Relaxed structures: P63/mmc MoTe2(0001) on I41/a ZrGeO4(112)

4 cells of MoTe2(0001) on 1 of ZrGeO4(112), with [1-100] along [11-1]; the film is strained by +2.6% and −2.9% in the plane and +0.3% along its normal. The learned potential PET-MAD placed the film on the substrate, for up to three pairs of terminations. DFT then relaxed up to 6 Å on each side of the interface, with the rest of the substrate held and the rest of the film rigid, and the same atoms of each slab alone.

The interface (14 Ge, 16 Mo, 56 O, 32 Te and 14 Zr atoms), relaxed in r2SCAN+rVV10:
132
Lattice="6.3002 0 0 0 6.8852 0 0 0 60.48" pbc="T T F"
O 2.781 5.825 6.815
O 4.797 3.3 7.081
O 2.564 1.797 7.269
O 5.276 0.251 7.434
Ge 4.366 1.778 7.808
O 0.514 4.761 7.777
Zr 4.368 5.178 7.856
Zr 1.405 6.76 7.929
Ge 1.464 3.248 8.015
O 0.6 1.878 8.666
O 2.828 3.955 8.84
O 3.119 6.642 9.1
O 4.497 2.036 9.603
O 4.802 4.833 9.976
O 0.571 6.582 9.957
O 0.93 3.618 10.593
Ge 3.18 0.02 10.831
Zr 6.295 1.692 10.755
Zr 3.206 3.439 10.822
Ge 0.026 5.118 10.8
O 2.242 1.506 10.999
O 4.744 0.342 11.587
O 2.653 5.379 11.552
O 4.983 3.117 11.935
O 0.144 5.487 12.529
O 0.373 1.398 12.881
O 2.476 3.233 12.927
O 2.829 0.21 13.469
Zr 5.076 0 13.672
Ge 1.926 1.721 13.672
Ge 5.076 3.443 13.672
Zr 1.926 5.164 13.672
O 4.172 4.954 13.876
O 4.526 1.931 14.417
O 0.329 3.766 14.464
O 0.558 6.562 14.815
O 2.025 2.045 15.412
O 2.254 4.841 15.764
O 4.357 6.675 15.81
O 4.71 3.652 16.352
Ge 0.657 0 16.555
Zr 3.807 1.721 16.555
Zr 0.657 3.443 16.555
Ge 3.807 5.164 16.555
O 6.053 1.512 16.759
O 2.21 0.323 17.347
O 0.107 5.374 17.3
O 2.439 3.119 17.699
O 3.906 5.487 18.296
O 4.135 1.398 18.647
O 6.238 3.233 18.694
O 0.291 0.21 19.235
Zr 2.538 0 19.439
Ge 5.688 1.721 19.439
Ge 2.538 3.443 19.439
Zr 5.688 5.164 19.439
O 1.635 4.954 19.642
O 1.988 1.931 20.184
O 4.091 3.766 20.23
O 4.32 6.562 20.582
O 5.737 2.031 21.176
O 6.03 4.857 21.525
O 1.832 6.678 21.558
O 2.198 3.624 22.109
Zr 1.197 1.722 22.302
Ge 1.31 5.149 22.304
Ge 4.498 6.81 22.311
Zr 4.474 3.499 22.363
O 3.589 1.434 22.719
O 5.993 0.31 23.114
O 3.886 5.375 23.11
O 6.215 3.148 23.48
O 1.367 5.456 24.012
O 1.618 1.315 24.305
O 3.781 3.23 24.459
Ge 3.3 1.583 24.648
O 4.058 0.162 25.238
Ge 0.057 3.418 25.306
Zr 2.994 5.118 25.331
Zr 0.103 6.852 25.286
O 5.401 4.914 25.625
O 5.821 1.867 25.9
O 1.691 3.631 25.905
O 1.701 6.354 26.298
Te 3.098 1.654 28.741
Te 6.241 3.381 28.805
Te 3.135 5.075 28.793
Te 6.212 6.826 28.803
Mo 2.027 6.825 30.544
Mo 5.149 1.664 30.584
Mo 2.026 3.354 30.565
Mo 5.187 5.094 30.6
Te 3.083 1.644 32.371
Te 6.257 3.369 32.383
Te 3.088 5.096 32.355
Te 6.26 6.83 32.368
Te 5.138 1.659 35.887
Te 1.988 3.381 35.887
Te 5.138 5.102 35.887
Te 1.988 6.823 35.887
Mo 3.056 1.658 37.685
Mo 6.206 3.379 37.685
Mo 3.056 5.101 37.685
Mo 6.206 6.822 37.685
Te 5.137 1.658 39.484
Te 1.987 3.379 39.484
Te 5.137 5.101 39.484
Te 1.987 6.822 39.484
Te 3.061 1.662 43.024
Te 6.211 3.384 43.024
Te 3.061 5.105 43.024
Te 6.211 6.826 43.024
Mo 5.142 1.662 44.822
Mo 1.992 3.383 44.822
Mo 5.142 5.104 44.822
Mo 1.992 6.826 44.822
Te 3.061 1.66 46.62
Te 6.211 3.381 46.62
Te 3.061 5.102 46.62
Te 6.211 6.824 46.62
Te 5.087 1.658 50.11
Te 1.937 3.379 50.11
Te 5.087 5.1 50.11
Te 1.937 6.821 50.11
Mo 3.006 1.657 51.907
Mo 6.156 3.378 51.907
Mo 3.006 5.1 51.907
Mo 6.156 6.821 51.907
Te 5.087 1.657 53.7
Te 1.937 3.378 53.7
Te 5.087 5.099 53.7
Te 1.937 6.821 53.7

The strained slab of P63/mmc MoTe2(0001) alone (16 Mo and 32 Te atoms), relaxed in r2SCAN+rVV10:
48
Lattice="6.3002 0 0 0 6.8852 0 0 0 38.4" pbc="T T F"
Te 3.115 1.69 6.757
Te 6.266 3.41 6.757
Te 3.115 5.133 6.757
Te 6.264 6.854 6.757
Mo 5.193 1.692 8.551
Mo 2.044 3.414 8.551
Mo 5.193 5.134 8.55
Mo 2.043 6.856 8.55
Te 3.115 1.692 10.349
Te 6.266 3.413 10.348
Te 3.116 5.135 10.348
Te 6.265 6.856 10.348
Te 5.134 1.687 13.831
Te 1.984 3.409 13.831
Te 5.134 5.13 13.831
Te 1.984 6.851 13.831
Mo 3.051 1.686 15.629
Mo 6.202 3.407 15.629
Mo 3.051 5.128 15.629
Mo 6.202 6.85 15.629
Te 5.132 1.686 17.427
Te 1.982 3.407 17.427
Te 5.132 5.128 17.427
Te 1.982 6.85 17.427
Te 3.057 1.69 20.967
Te 6.207 3.412 20.967
Te 3.057 5.133 20.967
Te 6.207 6.854 20.967
Mo 5.137 1.69 22.766
Mo 1.987 3.411 22.766
Mo 5.137 5.132 22.766
Mo 1.987 6.854 22.766
Te 3.057 1.688 24.564
Te 6.207 3.409 24.564
Te 3.057 5.13 24.564
Te 6.207 6.852 24.564
Te 5.082 1.685 28.053
Te 1.932 3.407 28.053
Te 5.082 5.128 28.053
Te 1.932 6.849 28.053
Mo 3.001 1.685 29.851
Mo 6.151 3.406 29.851
Mo 3.001 5.128 29.851
Mo 6.151 6.849 29.851
Te 5.083 1.685 31.643
Te 1.933 3.406 31.643
Te 5.083 5.127 31.643
Te 1.933 6.848 31.643
